Relaxed point defects in MgLaI5 (Cmcm)

Each is one defect in a periodic cell, named by the atoms that it adds and removes. Nearby atoms may have rearranged, and its site needn't be the most stable one. Unless it was free, the lattice is the bulk crystal's, which may come from another functional.

Te in place of one I atom (I39La8Mg8Te, charge -1), loosely relaxed in r2SCAN+rVV10:
56
Lattice="6.467 7.1244 0 10.7784 -7.1244 0 4.3113 0 -17.2962" pbc="T T T"
Mg 4.323 0.014 -17.285
Mg 12.928 0.021 -17.285
Mg 17.241 0.006 -17.286
Mg 8.623 -0.045 -17.147
I 10.83 1.725 -16.253
I 12.925 -5.451 -16.217
I 6.419 1.719 -16.244
I 15.106 1.666 -16.209
I 12.981 -1.478 -14.848
I 17.243 -1.461 -14.816
Te 8.621 -1.409 -14.755
I 10.736 5.649 -14.84
La 6.538 0.185 -13.056
La 10.705 0.193 -13.06
I 10.781 -4.607 -12.974
I 15.094 -4.606 -12.979
La 19.415 0.249 -12.977
La 15.068 0.26 -12.986
I 12.929 2.512 -12.983
I 8.618 2.567 -12.971
I 8.625 -1.479 -11.074
I 12.935 -1.471 -11.14
I 17.238 -1.466 -11.129
I 10.787 5.658 -11.134
I 12.938 -5.465 -9.741
I 6.463 1.674 -9.718
I 10.786 1.668 -9.729
I 15.092 1.656 -9.748
Mg 4.328 0.001 -8.666
Mg 8.621 0.007 -8.668
Mg 12.923 0.002 -8.681
Mg 17.25 -0.003 -8.664
I 6.462 -1.658 -7.52
I 10.787 -1.657 -7.527
I 15.086 -1.657 -7.546
I 8.628 5.466 -7.539
I 10.786 -5.669 -6.173
I 8.622 1.456 -6.169
I 12.94 1.46 -6.173
I 4.314 1.449 -6.147
I 8.629 -2.557 -4.336
I 12.942 -2.555 -4.327
La 2.161 -0.263 -4.296
La 6.475 -0.26 -4.298
La 10.781 -0.259 -4.33
La 15.098 -0.256 -4.33
I 6.457 4.568 -4.34
I 10.779 4.563 -4.317
I 10.763 -5.65 -2.493
I 4.314 1.42 -2.451
I 8.647 1.47 -2.494
I 12.946 1.463 -2.494
I 6.501 -1.651 -1.135
I 10.786 -1.652 -1.12
I 15.087 -1.649 -1.124
I 8.594 5.471 -1.133

Te in place of one I atom (I39La8Mg8Te, charge +1), loosely relaxed in r2SCAN+rVV10:
56
Lattice="6.467 7.1244 0 10.7784 -7.1244 0 4.3113 0 -17.2962" pbc="T T T"
I 6.441 1.618 -16.282
I 12.928 -5.448 -16.218
I 15.033 1.634 -16.221
I 10.408 1.309 -15.907
Te 9.077 -0.93 -14.881
I 17.266 -1.437 -14.809
I 10.853 5.672 -14.841
I 12.995 -1.397 -14.718
I 10.801 -4.515 -13.02
I 15.112 -4.516 -13.016
La 19.433 0.29 -12.982
La 6.513 0.393 -12.977
I 13.007 2.659 -13.018
La 15.146 0.302 -12.944
I 8.662 2.667 -12.826
La 10.879 0.393 -12.61
I 8.609 -1.457 -11.186
I 10.841 5.734 -11.16
I 17.265 -1.424 -11.132
I 13.002 -1.446 -11.045
I 12.956 -5.437 -9.779
I 15.111 1.712 -9.757
I 6.49 1.683 -9.737
I 10.803 1.736 -9.637
Mg 4.316 0.016 -8.67
Mg 17.255 0.036 -8.667
Mg 8.599 0.011 -8.604
Mg 12.983 0.027 -8.587
I 6.469 -1.672 -7.563
I 10.763 -1.644 -7.567
I 8.625 5.46 -7.593
I 15.102 -1.639 -7.545
I 10.77 -5.645 -6.194
I 4.302 1.448 -6.192
I 8.616 1.461 -6.116
I 12.942 1.477 -6.133
I 12.926 -2.566 -4.381
La 2.116 -0.301 -4.443
La 6.457 -0.302 -4.369
La 15.085 -0.274 -4.351
I 6.431 4.535 -4.403
I 8.611 -2.574 -4.319
La 10.773 -0.291 -4.333
I 10.75 4.547 -4.333
I 10.785 -5.72 -2.52
I 4.261 1.426 -2.535
I 12.913 1.422 -2.476
I 8.567 1.36 -2.402
I 10.865 -1.809 -1.1
I 6.423 -1.708 -1.126
I 15.062 -1.707 -1.116
I 8.429 5.26 -1.147
Mg 3.985 -0.234 -0.331
Mg 8.779 -0.27 -0.046
Mg 12.944 -0.019 -0.001
Mg 17.16 -0.018 -0.026

Te in place of one I atom (I39La8Mg8Te, atomic moments summing to 0.6 μB), relaxed in r2SCAN+rVV10:
56
Lattice="6.467 7.1244 0 10.7784 -7.1244 0 4.3113 0 -17.2962" pbc="T T T"
Mg 12.935 -0.081 -17.277
Mg 17.233 -0.007 -17.294
I 12.929 -5.457 -16.215
I 6.468 1.633 -16.239
I 15.065 1.671 -16.211
I 10.668 1.497 -16.123
I 12.983 -1.449 -14.764
I 17.254 -1.446 -14.812
Te 8.788 -1.245 -14.784
I 10.8 5.658 -14.83
I 15.11 -4.558 -12.994
I 10.796 -4.548 -12.99
La 6.511 0.289 -12.988
La 15.106 0.292 -12.974
La 19.429 0.275 -12.986
I 12.982 2.615 -13.003
La 10.815 0.304 -12.86
I 8.636 2.612 -12.921
I 8.629 -1.468 -11.123
I 12.975 -1.45 -11.094
I 17.254 -1.436 -11.134
I 10.803 5.693 -11.137
I 12.95 -5.447 -9.77
I 15.105 1.695 -9.755
I 6.485 1.678 -9.74
I 10.797 1.696 -9.718
Mg 4.321 0.014 -8.664
Mg 17.252 0.024 -8.664
Mg 8.622 0.009 -8.643
Mg 12.951 0.025 -8.64
I 8.62 5.47 -7.563
I 6.466 -1.663 -7.549
I 10.78 -1.648 -7.549
I 15.091 -1.638 -7.541
I 10.772 -5.656 -6.178
I 4.31 1.452 -6.171
I 12.939 1.464 -6.155
I 8.617 1.453 -6.148
La 2.138 -0.287 -4.363
I 6.432 4.552 -4.367
I 8.626 -2.57 -4.344
I 12.929 -2.555 -4.336
La 6.465 -0.295 -4.337
La 10.772 -0.271 -4.322
La 15.088 -0.263 -4.332
I 10.761 4.546 -4.34
I 10.785 -5.685 -2.495
I 4.296 1.415 -2.491
I 8.587 1.417 -2.452
I 12.924 1.443 -2.482
I 6.469 -1.722 -1.14
I 10.781 -1.695 -1.101
I 15.072 -1.673 -1.114
I 8.537 5.378 -1.141
Mg 4.192 -0.161 -0.125
Mg 17.215 -0.008 -0.003
